Relaxed structures from a DFT study of interstitial H in amorphous In-Ga-Zn oxide (In:Ga:Zn = 4:1:1)

They can include metastable forms and reference structures, such as a clean host or a free molecule. Learned potentials proposed many of the starting structures, and made any amorphous part.

A periodic cell (Ga12HIn48O102Zn12, charge +1), relaxed in r2SCAN:
175
Lattice="13.0452 0 0 0 13.0452 0 0 0 13.0452" pbc="T T T"
O 3.243 8.424 0.144
O 9.57 2.436 0.365
O 9.904 5.43 0.356
Ga 2.614 12.648 0.381
O 5.379 6.058 0.466
O 7.637 8.072 0.513
In 12.647 11.547 0.539
O 12.382 4.273 0.624
O 0.313 6.865 0.619
O 0.816 9.679 0.577
O 7.024 3.535 0.662
O 6.038 10.03 0.747
O 8.556 11.174 0.737
In 6.58 12.151 0.795
O 2.566 1.397 0.924
O 10.85 8.223 1.036
Zn 10.607 0.966 1.303
In 4.075 10.097 1.296
O 2.263 4.327 1.407
O 12.602 1.615 1.462
In 4.349 4.466 1.491
In 11.51 6.188 1.576
O 4.501 12.241 1.594
O 7.481 0.84 1.733
In 8.788 4.169 1.652
Zn 6.483 6.879 1.872
In 1.639 8.05 1.856
O 1.58 12.102 1.925
In 8.003 9.622 1.999
Ga 12.37 3.323 2.263
O 11.915 11.106 2.448
Ga 6.466 2.135 2.614
O 4.747 2.742 2.636
In 1.35 1.045 2.701
O 10.604 3.656 2.7
O 7.92 5.771 2.712
O 2.518 6.521 2.898
O 2.986 9.484 2.921
O 12.885 5.259 3.036
In 11.335 9.074 2.97
O 10.11 0.673 3.143
Ga 1.651 4.82 3.098
Zn 1.045 10.644 3.057
O 7.024 11.267 3.146
O 5.239 5.533 3.218
O 6.895 8.282 3.221
O 7.724 3.293 3.416
O 10.757 6.906 3.441
O 0.313 8.787 3.377
O 0.727 2.929 3.491
In 4.52 12.783 3.547
O 9.344 9.278 3.609
In 8.219 12.914 3.73
O 6.166 0.875 4.075
In 8.74 7.135 4.097
Ga 6.698 4.797 4.159
In 11.374 12.251 4.174
O 0.109 0.239 4.288
O 2.951 0.883 4.298
In 9.724 2.827 4.38
In 3.818 6.469 4.508
In 6.175 9.752 4.507
Zn 3.9 2.88 4.599
O 2.716 4.511 4.601
O 4.491 11.066 4.715
In 11.911 5.737 4.824
Ga 3.198 9.577 4.916
O 1.621 10.762 5.01
O 4.719 8.292 5.127
O 11.601 10.202 5.077
O 9.522 12.017 5.24
O 8.448 1.43 5.346
Zn 13.029 2.373 5.256
O 7.25 6.119 5.336
O 5.744 3.584 5.376
O 10.188 4.682 5.392
O 2.209 8.076 5.643
In 1.62 12.766 5.649
O 11.161 2.095 5.726
In 0.308 9.105 5.681
In 9.594 9.943 5.696
O 12.2 7.41 5.996
In 6.533 1.657 6.06
O 0.013 4.366 6.122
O 9.193 7.852 6.102
O 7.468 10.083 6.107
O 0.917 1.41 6.691
O 3.482 2.89 6.7
In 2.026 4.468 6.727
O 3.85 5.77 6.737
Zn 4.445 11.744 6.695
O 6.058 12.69 6.665
In 9.8 0.827 6.866
O 3.71 9.956 6.955
In 7.426 7.13 7.124
In 11.025 3.822 7.162
Ga 7.339 11.513 7.25
In 3.729 7.828 7.285
O 11.612 12.859 7.269
In 5.188 4.201 7.444
O 2.817 12.561 7.422
In 10.79 7.5 7.483
Zn 2.722 1.535 7.805
O 0.217 10.186 7.801
O 6.607 2.636 7.878
O 9.431 2.654 7.974
O 10.236 9.571 8.038
O 8.598 12.621 7.978
Ga 12.778 1.043 8.156
O 10.184 5.569 8.175
O 5.657 7.815 8.256
O 6.912 5.386 8.389
O 12.191 2.757 8.531
In 2.45 10.542 8.476
In 11.451 11.282 8.633
O 2.34 8.156 8.829
O 1.899 4.66 8.909
O 12.41 7.208 8.865
O 7.268 10.507 8.884
O 8.22 7.757 9.004
In 8.458 4.085 9.115
O 1.414 1.46 9.249
Zn 0.235 8.932 9.229
O 4.422 3.054 9.292
Zn 5.587 9.507 9.279
Ga 8.833 9.478 9.446
Ga 5.981 2.106 9.545
O 6.08 0.315 9.711
O 4.236 10.765 9.653
In 1.318 6.528 9.798
Ga 6.617 6.812 9.83
O 12.359 12.893 9.757
In 0.433 3.28 10.046
In 11.139 5.91 10.043
In 7.906 12.345 9.99
O 9.748 11.199 10.088
O 1.448 10.897 10.244
H 9.09 1.591 10.281
O 9.99 4.242 10.575
O 5.119 5.751 10.559
In 1.405 12.93 10.557
O 7.162 3.037 10.705
In 3.442 4.197 10.677
O 12.93 5.19 10.889
O 9.084 0.892 10.958
O 0.747 8.275 10.999
O 5.83 8.383 11.03
In 4.852 12.205 11.032
Zn 11.273 0.563 11.239
O 7.731 6.035 11.181
O 10.8 7.436 11.334
O 8.614 9.227 11.371
O 3.295 0.458 11.484
O 12.239 2.22 11.54
O 2.584 6.004 11.498
O 6.741 11.318 11.597
O 1.752 3.268 11.709
In 2.028 9.688 11.871
In 6.381 4.67 12.022
In 4.343 7.127 12.009
O 11.806 10.348 12.014
Ga 6.901 9.424 12.191
In 9.857 10.879 12.215
In 10.882 3.654 12.31
In 9.073 7.174 12.388
O 4.522 3.631 12.47
In 12.285 8.391 12.503
O 0.859 12.862 12.536
O 5.898 0.741 12.561
In 7.711 1.833 12.585
O 3.377 11.125 12.605
Zn 4.142 1.777 12.758
In 1.129 5.075 12.8
Zn 0.748 1.886 12.877
O 10.891 12.716 12.912

A periodic cell (Ga12HIn48O102Zn12, charge +1), relaxed in HSE06:
175
Lattice="13.0452 0 0 0 13.0452 0 0 0 13.0452" pbc="T T T"
O 3.251 8.431 0.129
O 9.568 2.441 0.355
O 9.905 5.432 0.382
Ga 2.582 12.648 0.362
O 5.379 6.055 0.475
O 7.659 8.083 0.512
In 12.639 11.537 0.535
O 7.051 3.558 0.639
O 12.381 4.277 0.625
O 0.326 6.859 0.622
O 0.816 9.672 0.572
O 6.035 10.031 0.742
O 8.532 11.155 0.704
In 6.576 12.15 0.8
O 2.557 1.384 0.923
O 10.889 8.203 1.05
Zn 10.603 0.971 1.298
In 4.075 10.104 1.283
O 2.281 4.361 1.41
O 12.601 1.624 1.459
In 4.362 4.463 1.49
In 11.52 6.189 1.579
O 4.519 12.227 1.612
In 8.789 4.169 1.661
O 7.471 0.836 1.752
Zn 6.501 6.88 1.872
In 1.639 8.055 1.853
O 1.552 12.108 1.903
In 8.001 9.627 1.997
Ga 12.363 3.324 2.266
O 11.911 11.089 2.438
O 4.764 2.751 2.634
In 1.33 1.036 2.696
Ga 6.47 2.12 2.65
O 10.59 3.618 2.705
O 7.92 5.766 2.726
O 2.489 6.541 2.922
O 2.983 9.494 2.899
O 12.875 5.242 3.043
In 11.342 9.063 2.961
Zn 1.048 10.641 3.044
O 10.105 0.635 3.131
Ga 1.648 4.832 3.095
O 5.23 5.53 3.231
O 6.907 8.29 3.223
O 7.049 11.256 3.152
O 7.721 3.297 3.425
O 10.756 6.89 3.446
O 0.311 8.784 3.369
O 0.717 2.915 3.489
O 9.355 9.26 3.586
In 4.511 12.773 3.552
In 8.227 12.903 3.732
O 6.153 0.861 4.091
In 8.746 7.133 4.099
Ga 6.693 4.803 4.165
In 11.365 12.232 4.15
O 0.097 0.209 4.276
O 2.935 0.855 4.283
In 9.72 2.837 4.399
In 3.81 6.472 4.502
In 6.176 9.748 4.504
Zn 3.902 2.907 4.599
O 2.706 4.522 4.599
O 4.498 11.056 4.706
In 11.915 5.737 4.829
Ga 3.196 9.572 4.905
O 1.619 10.753 4.999
O 4.708 8.293 5.1
O 11.597 10.187 5.072
O 9.528 12.001 5.224
O 8.449 1.424 5.344
Zn 13.023 2.381 5.269
O 7.271 6.115 5.343
O 5.742 3.576 5.381
O 10.212 4.676 5.401
O 2.206 8.084 5.646
In 1.605 12.75 5.627
O 11.148 2.104 5.738
In 0.309 9.099 5.659
In 9.588 9.935 5.659
O 12.207 7.408 5.994
In 6.536 1.643 6.06
O 0.027 4.371 6.125
O 9.195 7.86 6.108
O 7.476 10.104 6.084
O 0.887 1.367 6.688
O 3.454 2.901 6.708
In 2.029 4.488 6.734
O 3.851 5.772 6.732
Zn 4.441 11.736 6.688
O 6.054 12.686 6.671
In 9.786 0.856 6.887
O 3.704 9.945 6.951
In 7.439 7.106 7.136
In 11.03 3.831 7.173
Ga 7.348 11.52 7.238
In 3.726 7.828 7.279
O 11.566 12.878 7.309
In 5.181 4.19 7.444
O 2.801 12.547 7.39
In 10.807 7.512 7.478
Zn 2.678 1.515 7.769
O 0.216 10.204 7.811
O 6.582 2.622 7.858
O 9.426 2.69 7.978
O 8.575 12.65 7.976
O 10.249 9.558 8.068
Ga 12.763 1.041 8.171
O 10.214 5.588 8.181
O 5.653 7.806 8.242
O 6.924 5.376 8.4
O 12.2 2.765 8.532
In 2.461 10.547 8.467
In 11.446 11.281 8.631
O 2.337 8.144 8.819
O 1.897 4.673 8.91
O 12.42 7.21 8.865
O 7.281 10.511 8.867
O 8.198 7.763 9.004
In 8.48 4.11 9.141
Zn 0.263 8.919 9.209
O 1.406 1.455 9.253
O 4.456 3.11 9.307
Zn 5.602 9.502 9.278
Ga 8.832 9.479 9.443
Ga 5.994 2.125 9.54
O 4.26 10.79 9.614
O 6.081 0.339 9.735
In 1.331 6.529 9.81
Ga 6.616 6.816 9.836
O 12.368 12.879 9.76
In 0.439 3.287 10.044
In 11.166 5.926 10.044
In 7.892 12.344 9.983
O 9.741 11.215 10.086
O 1.496 10.902 10.245
H 9.044 1.583 10.319
O 10.007 4.279 10.588
O 5.127 5.763 10.582
In 1.408 12.925 10.55
O 7.178 3.049 10.698
In 3.447 4.205 10.693
O 12.947 5.196 10.882
O 9.043 0.879 10.983
O 0.753 8.281 11.002
O 5.834 8.384 11.036
In 4.85 12.205 11.015
Zn 11.29 0.564 11.247
O 7.726 6.041 11.193
O 10.805 7.413 11.362
O 8.619 9.233 11.361
O 3.295 0.44 11.489
O 12.23 2.24 11.534
O 2.595 6.003 11.504
O 6.721 11.316 11.577
O 1.751 3.28 11.704
In 2.021 9.687 11.879
In 6.383 4.672 12.018
In 4.354 7.127 12.023
O 11.786 10.33 12.045
Ga 6.91 9.435 12.188
In 9.851 10.888 12.201
In 10.876 3.662 12.319
In 9.072 7.162 12.387
O 4.531 3.625 12.473
In 12.291 8.382 12.505
O 0.839 12.86 12.516
O 5.914 0.739 12.579
In 7.705 1.842 12.595
O 3.36 11.127 12.615
Zn 4.15 1.763 12.77
In 1.132 5.077 12.8
Zn 0.737 1.889 12.873
O 10.894 12.707 12.911

A periodic cell (Ga12HIn48O102Zn12, charge -1), relaxed in r2SCAN:
175
Lattice="13.0452 0 0 0 13.0452 0 0 0 13.0452" pbc="T T T"
O 3.252 8.381 0.18
O 9.576 2.422 0.333
O 9.902 5.418 0.352
Ga 2.604 12.637 0.356
O 5.393 6.022 0.466
O 7.647 8.027 0.55
In 12.603 11.533 0.497
O 7.024 3.421 0.618
O 12.401 4.277 0.626
O 0.318 6.86 0.632
O 0.811 9.685 0.579
In 6.581 12.103 0.715
O 8.573 11.142 0.839
O 2.546 1.397 0.905
O 6.051 9.941 0.86
O 10.874 8.206 1.064
Zn 10.62 0.949 1.247
In 4.082 10.082 1.333
O 2.272 4.368 1.405
O 12.609 1.61 1.466
In 4.353 4.45 1.483
In 8.77 4.121 1.594
In 11.5 6.176 1.583
O 4.534 12.203 1.612
O 7.431 0.773 1.763
Zn 6.498 6.87 1.874
In 1.637 8.056 1.867
In 7.989 9.59 2.047
O 1.646 12.11 1.952
Ga 12.377 3.316 2.259
O 11.935 11.116 2.429
Ga 6.453 2.105 2.605
O 4.748 2.748 2.637
In 1.376 1.041 2.697
O 10.604 3.65 2.654
O 7.943 5.743 2.698
O 12.89 5.252 3.038
O 2.485 6.537 2.958
In 11.352 9.082 2.98
O 2.987 9.482 2.953
O 10.131 0.645 3.086
Ga 1.661 4.813 3.107
Zn 1.073 10.668 3.065
O 5.247 5.548 3.211
O 7.041 11.226 3.239
O 6.924 8.24 3.285
O 7.732 3.272 3.367
O 0.332 8.824 3.387
O 0.756 2.937 3.463
O 10.78 6.919 3.45
In 4.537 12.765 3.547
O 9.369 9.274 3.634
In 8.233 12.895 3.678
O 6.135 0.892 4.106
Ga 6.738 4.807 4.109
In 8.769 7.111 4.114
In 11.421 12.27 4.139
O 0.156 0.254 4.301
O 2.991 0.914 4.309
In 9.721 2.845 4.344
In 3.833 6.485 4.518
Zn 3.935 2.856 4.605
O 2.747 4.477 4.592
In 6.207 9.742 4.571
O 4.515 11.078 4.748
In 11.953 5.777 4.829
Ga 3.211 9.618 4.94
O 1.65 10.839 5.029
O 4.728 8.313 5.146
O 11.62 10.225 5.075
Zn 0.018 2.406 5.233
O 9.576 12.032 5.21
O 8.456 1.399 5.26
O 5.815 3.58 5.329
O 10.208 4.709 5.308
O 7.278 6.098 5.331
O 11.197 2.103 5.632
O 2.221 8.14 5.674
In 0.341 9.178 5.706
In 9.605 9.963 5.703
In 1.671 12.854 5.704
O 12.264 7.456 5.977
In 6.582 1.645 6.078
O 0.048 4.39 6.106
O 9.228 7.856 6.106
O 7.499 10.093 6.172
In 9.863 0.746 6.727
O 0.971 1.524 6.695
In 2.068 4.444 6.721
O 3.842 5.824 6.686
Zn 4.468 11.784 6.717
O 6.102 12.691 6.711
O 3.587 2.953 6.762
O 3.718 10.005 6.971
In 11.018 3.863 7.089
In 7.491 7.107 7.149
O 11.701 12.863 7.203
In 5.331 4.316 7.295
In 3.764 7.872 7.306
Ga 7.354 11.507 7.345
In 10.872 7.583 7.472
O 2.866 12.639 7.482
O 9.359 2.65 7.605
O 0.243 10.226 7.799
O 6.472 2.59 7.919
O 8.694 12.592 7.948
Zn 2.902 1.634 8.045
O 10.231 9.618 8.023
Ga 12.804 1.084 8.119
O 10.405 5.636 8.067
O 6.794 5.454 8.299
O 5.677 7.891 8.268
O 12.085 2.753 8.536
In 2.469 10.588 8.494
In 11.438 11.316 8.605
O 1.9 4.656 8.902
O 12.442 7.33 8.91
O 2.363 8.172 8.85
O 8.257 7.756 9.037
O 7.278 10.561 8.98
O 1.349 1.474 9.257
Zn 0.283 9.029 9.299
Zn 5.613 9.52 9.359
O 4.136 2.61 9.477
In 8.8 3.025 9.49
Ga 8.808 9.502 9.489
Ga 5.841 2.001 9.555
O 6.138 0.226 9.721
O 4.207 10.739 9.704
O 12.334 12.899 9.724
In 1.304 6.549 9.777
Ga 6.612 6.705 9.784
In 0.384 3.29 10.036
In 11.111 5.934 9.985
In 8.079 12.541 10.046
O 9.759 11.195 10.109
O 1.407 10.866 10.258
O 9.301 1.22 10.459
O 5.086 5.644 10.531
In 3.415 4.156 10.647
O 10.017 4.257 10.599
In 1.315 12.918 10.56
O 7.04 2.904 10.74
O 12.905 5.208 10.854
O 0.772 8.265 11.046
Zn 11.094 0.683 11.082
O 5.797 8.317 11.06
In 4.849 12.195 11.058
O 7.655 6.034 11.234
O 10.796 7.392 11.356
O 8.591 9.227 11.415
O 3.208 0.383 11.483
O 12.249 2.215 11.535
O 2.572 5.995 11.472
O 1.716 3.28 11.706
O 6.611 11.191 11.682
In 2.058 9.665 11.894
In 6.371 4.594 12.01
In 4.339 7.069 12.007
O 11.732 10.31 12.04
Ga 6.853 9.357 12.236
In 9.796 10.937 12.244
H 8.227 12.954 12.159
In 10.909 3.648 12.329
In 9.044 7.153 12.363
O 4.478 3.628 12.468
In 12.275 8.377 12.51
O 5.744 0.703 12.573
In 7.729 1.659 12.556
O 3.38 11.088 12.644
O 0.841 12.834 12.559
Zn 4.095 1.767 12.72
In 1.132 5.085 12.786
O 10.904 12.751 12.824
Zn 0.728 1.868 12.864

A periodic cell (Ga12HIn48O102Zn12, charge -1), relaxed in HSE06:
175
Lattice="13.0452 0 0 0 13.0452 0 0 0 13.0452" pbc="T T T"
O 3.25 8.378 0.172
O 9.568 2.42 0.324
Ga 2.576 12.627 0.349
O 9.904 5.417 0.375
O 5.398 6.021 0.465
O 7.677 8.033 0.545
In 12.582 11.509 0.486
O 7.047 3.456 0.591
O 12.402 4.277 0.637
O 0.329 6.849 0.636
O 0.802 9.677 0.576
In 6.568 12.093 0.716
O 8.547 11.126 0.805
O 2.524 1.383 0.903
O 6.046 9.914 0.876
O 10.918 8.191 1.081
Zn 10.61 0.944 1.236
In 4.08 10.079 1.324
O 2.294 4.402 1.411
O 12.598 1.613 1.468
In 4.371 4.448 1.474
In 8.77 4.121 1.602
In 11.508 6.177 1.588
O 4.558 12.178 1.633
O 7.407 0.773 1.778
Zn 6.519 6.876 1.865
In 1.631 8.059 1.869
In 7.992 9.596 2.047
O 1.653 12.118 1.958
Ga 12.363 3.312 2.27
O 11.951 11.099 2.423
O 4.761 2.757 2.629
In 1.351 1.032 2.696
Ga 6.449 2.088 2.658
O 10.584 3.608 2.667
O 7.942 5.739 2.708
O 2.979 9.488 2.937
O 2.445 6.556 2.991
In 11.363 9.071 2.976
O 10.125 0.575 3.061
Ga 1.654 4.82 3.106
O 12.875 5.236 3.05
Zn 1.072 10.668 3.059
O 5.234 5.555 3.213
O 6.945 8.247 3.289
O 7.075 11.213 3.252
O 7.725 3.28 3.371
O 0.33 8.821 3.387
O 0.744 2.925 3.461
O 10.774 6.902 3.456
In 4.515 12.761 3.548
O 9.386 9.267 3.615
In 8.245 12.883 3.681
O 6.112 0.878 4.127
Ga 6.727 4.823 4.103
In 8.77 7.116 4.114
In 11.416 12.251 4.119
O 0.143 0.237 4.298
O 2.979 0.906 4.299
In 9.701 2.885 4.379
In 3.823 6.492 4.508
Zn 3.924 2.871 4.593
O 2.734 4.48 4.589
In 6.205 9.741 4.562
O 4.52 11.075 4.739
In 11.957 5.787 4.839
Ga 3.203 9.623 4.928
O 1.648 10.847 5.024
O 4.711 8.322 5.114
O 11.616 10.22 5.073
Zn 0.012 2.41 5.246
O 9.588 12.029 5.211
O 8.453 1.403 5.251
O 5.808 3.577 5.317
O 10.229 4.715 5.332
O 7.29 6.102 5.329
O 11.181 2.117 5.633
O 2.21 8.164 5.68
In 0.338 9.186 5.7
In 9.601 9.958 5.678
In 1.662 12.856 5.693
O 12.258 7.467 5.978
In 6.582 1.633 6.078
O 0.057 4.401 6.112
O 9.224 7.864 6.111
O 7.503 10.104 6.149
In 9.862 0.758 6.722
O 0.952 1.498 6.699
In 2.067 4.47 6.725
O 3.827 5.843 6.661
Zn 4.462 11.786 6.706
O 6.097 12.691 6.721
O 3.566 2.984 6.78
O 3.706 10.007 6.968
In 11.026 3.867 7.106
In 7.473 7.117 7.141
O 11.672 12.88 7.238
In 5.319 4.323 7.261
In 3.745 7.883 7.297
Ga 7.354 11.506 7.332
In 10.877 7.584 7.474
O 2.858 12.642 7.462
O 9.368 2.659 7.625
O 0.243 10.239 7.801
O 6.425 2.594 7.885
O 8.682 12.605 7.917
O 10.238 9.607 8.043
Ga 12.803 1.081 8.136
Zn 2.899 1.646 8.057
O 10.437 5.643 8.084
O 6.741 5.482 8.271
O 5.651 7.91 8.251
O 12.106 2.762 8.541
In 2.488 10.619 8.489
In 11.445 11.309 8.597
O 2.354 8.156 8.845
O 1.909 4.663 8.908
O 12.453 7.323 8.911
O 8.215 7.767 9.022
O 7.285 10.573 8.968
O 1.349 1.467 9.273
Zn 0.332 9.006 9.271
Zn 5.617 9.529 9.362
Ga 5.866 2.024 9.545
O 4.148 2.598 9.514
In 8.88 3.002 9.532
Ga 8.797 9.505 9.48
O 6.174 0.254 9.747
O 4.237 10.794 9.666
O 12.364 12.87 9.723
In 1.319 6.542 9.794
Ga 6.596 6.712 9.771
In 0.397 3.288 10.046
In 11.148 5.935 9.992
In 8.114 12.577 10.002
O 9.754 11.203 10.102
O 1.45 10.859 10.257
O 9.377 1.187 10.401
O 5.086 5.645 10.543
O 10.055 4.266 10.621
In 1.323 12.903 10.563
O 7.083 2.902 10.727
In 3.422 4.155 10.655
O 12.93 5.207 10.853
In 4.867 12.216 11.05
Zn 11.133 0.661 11.091
O 0.776 8.265 11.052
O 5.788 8.318 11.069
O 7.647 6.038 11.22
O 10.797 7.36 11.379
O 8.585 9.225 11.398
O 3.202 0.356 11.491
O 12.254 2.223 11.541
O 2.584 5.988 11.481
O 1.722 3.289 11.71
O 6.585 11.187 11.709
In 2.047 9.66 11.909
In 6.376 4.595 11.991
In 4.344 7.064 12.018
O 11.701 10.282 12.063
H 8.212 13.008 12.134
Ga 6.854 9.36 12.241
In 9.779 10.931 12.225
In 9.034 7.132 12.347
In 10.914 3.641 12.353
O 4.492 3.625 12.468
In 12.277 8.36 12.508
O 5.728 0.699 12.592
In 7.686 1.669 12.599
O 0.821 12.811 12.553
Zn 4.075 1.764 12.722
O 3.359 11.081 12.661
In 1.14 5.083 12.793
O 10.9 12.727 12.822
Zn 0.721 1.86 12.87

A periodic cell (Ga12In48O102Zn12), relaxed in r2SCAN:
174
Lattice="13.0452 0 0 0 13.0452 0 0 0 13.0452" pbc="T T T"
O 3.23 8.398 0.144
O 9.558 2.426 0.341
O 9.897 5.426 0.335
O 5.353 6.047 0.435
Ga 2.596 12.645 0.358
O 7.635 8.06 0.502
O 0.8 9.695 0.546
In 12.587 11.519 0.477
O 7.008 3.493 0.606
O 12.393 4.28 0.627
O 0.301 6.866 0.609
O 6.032 9.998 0.746
O 8.556 11.176 0.743
In 6.563 12.119 0.768
O 2.544 1.404 0.901
O 10.861 8.227 1.031
Zn 10.605 0.95 1.253
In 4.071 10.082 1.296
O 2.249 4.36 1.392
O 12.584 1.614 1.455
In 4.328 4.46 1.466
In 8.764 4.151 1.595
In 11.494 6.191 1.568
O 4.517 12.226 1.585
O 7.461 0.823 1.692
Zn 6.468 6.886 1.833
In 1.626 8.066 1.834
In 8.005 9.61 1.98
O 1.648 12.119 1.953
Ga 12.362 3.323 2.259
O 11.913 11.119 2.404
Ga 6.451 2.123 2.579
O 4.74 2.744 2.605
In 1.354 1.052 2.688
O 10.59 3.657 2.651
O 7.912 5.768 2.662
O 2.474 6.546 2.918
O 2.983 9.489 2.92
O 12.867 5.261 3.033
In 11.344 9.082 2.956
Zn 1.068 10.672 3.048
O 10.11 0.655 3.094
Ga 1.638 4.83 3.088
O 7.034 11.253 3.134
O 5.221 5.551 3.182
O 6.897 8.277 3.206
O 7.722 3.285 3.352
O 10.754 6.918 3.431
O 0.324 8.831 3.359
O 0.729 2.938 3.464
In 4.494 12.796 3.524
O 9.35 9.287 3.588
In 8.216 12.906 3.676
O 6.152 0.876 4.046
Ga 6.709 4.812 4.079
In 8.736 7.135 4.069
In 11.407 12.26 4.121
O 0.132 0.255 4.287
O 2.968 0.933 4.305
In 9.712 2.828 4.329
In 3.809 6.497 4.491
In 6.181 9.758 4.498
Zn 3.898 2.874 4.586
O 2.72 4.494 4.571
O 4.501 11.09 4.704
In 11.909 5.758 4.825
Ga 3.201 9.621 4.911
O 11.605 10.219 5.043
O 1.638 10.836 5.012
O 4.714 8.326 5.106
Zn 13.036 2.419 5.241
O 9.554 12.025 5.198
O 8.439 1.408 5.268
O 5.785 3.578 5.298
O 10.171 4.681 5.322
O 7.247 6.119 5.279
O 2.209 8.141 5.642
O 11.165 2.093 5.653
In 0.326 9.166 5.678
In 9.599 9.945 5.674
In 1.638 12.85 5.691
In 6.549 1.648 6.045
O 12.238 7.451 5.955
O 0.013 4.383 6.1
O 9.211 7.85 6.072
O 7.486 10.099 6.086
O 6.078 12.686 6.639
In 9.848 0.702 6.709
O 0.943 1.514 6.692
O 3.547 2.961 6.734
In 2.033 4.461 6.704
O 3.81 5.827 6.661
Zn 4.44 11.79 6.678
O 3.711 10.008 6.958
In 10.958 3.831 7.11
In 7.463 7.089 7.103
O 11.688 12.836 7.207
In 5.287 4.309 7.271
In 3.732 7.869 7.281
Ga 7.331 11.5 7.26
In 10.847 7.555 7.453
O 2.846 12.635 7.462
O 9.382 2.53 7.739
O 0.225 10.221 7.78
O 6.434 2.582 7.889
O 8.627 12.6 7.934
Zn 2.851 1.638 8.007
O 10.218 9.604 8
Ga 12.77 1.076 8.115
O 10.356 5.616 8.061
O 5.649 7.871 8.233
O 6.76 5.443 8.255
O 12.073 2.749 8.53
In 2.452 10.599 8.475
In 11.441 11.294 8.618
O 2.325 8.164 8.819
O 1.866 4.649 8.894
O 12.411 7.293 8.893
O 7.245 10.52 8.892
O 8.234 7.734 8.985
O 1.318 1.454 9.249
Zn 0.277 8.987 9.239
Zn 5.57 9.497 9.3
O 4.08 2.628 9.441
Ga 8.796 9.472 9.421
Ga 5.774 1.999 9.514
In 8.735 2.913 9.576
O 6.035 0.218 9.654
Ga 6.594 6.692 9.733
O 4.179 10.701 9.728
In 1.271 6.532 9.765
O 12.26 12.913 9.751
In 0.355 3.278 10.033
In 11.066 5.893 9.972
In 7.931 12.409 9.979
O 9.719 11.198 10.07
O 1.392 10.898 10.233
O 5.057 5.672 10.504
In 3.385 4.161 10.632
O 9.985 4.179 10.595
In 1.287 12.932 10.566
O 6.949 2.929 10.713
O 8.987 1.049 10.835
O 12.861 5.188 10.857
O 0.761 8.271 11.01
O 5.783 8.361 11.033
In 4.831 12.177 11.046
Zn 11.041 0.64 11.142
O 7.639 6.042 11.195
O 10.778 7.37 11.332
O 8.589 9.207 11.349
O 3.225 0.397 11.498
O 12.193 2.188 11.528
O 2.549 5.992 11.458
O 6.74 11.302 11.604
O 1.683 3.268 11.699
In 2.041 9.683 11.854
In 6.331 4.639 11.991
In 4.316 7.101 11.965
O 11.752 10.31 11.976
Ga 6.869 9.394 12.171
In 9.809 10.874 12.185
In 10.906 3.657 12.34
In 9.025 7.146 12.337
O 4.463 3.626 12.449
O 5.843 0.702 12.534
In 12.266 8.367 12.469
In 7.699 1.753 12.563
O 3.374 11.103 12.617
O 0.825 12.84 12.561
Zn 4.101 1.767 12.699
In 1.116 5.085 12.776
O 10.846 12.716 12.844
Zn 0.709 1.875 12.863
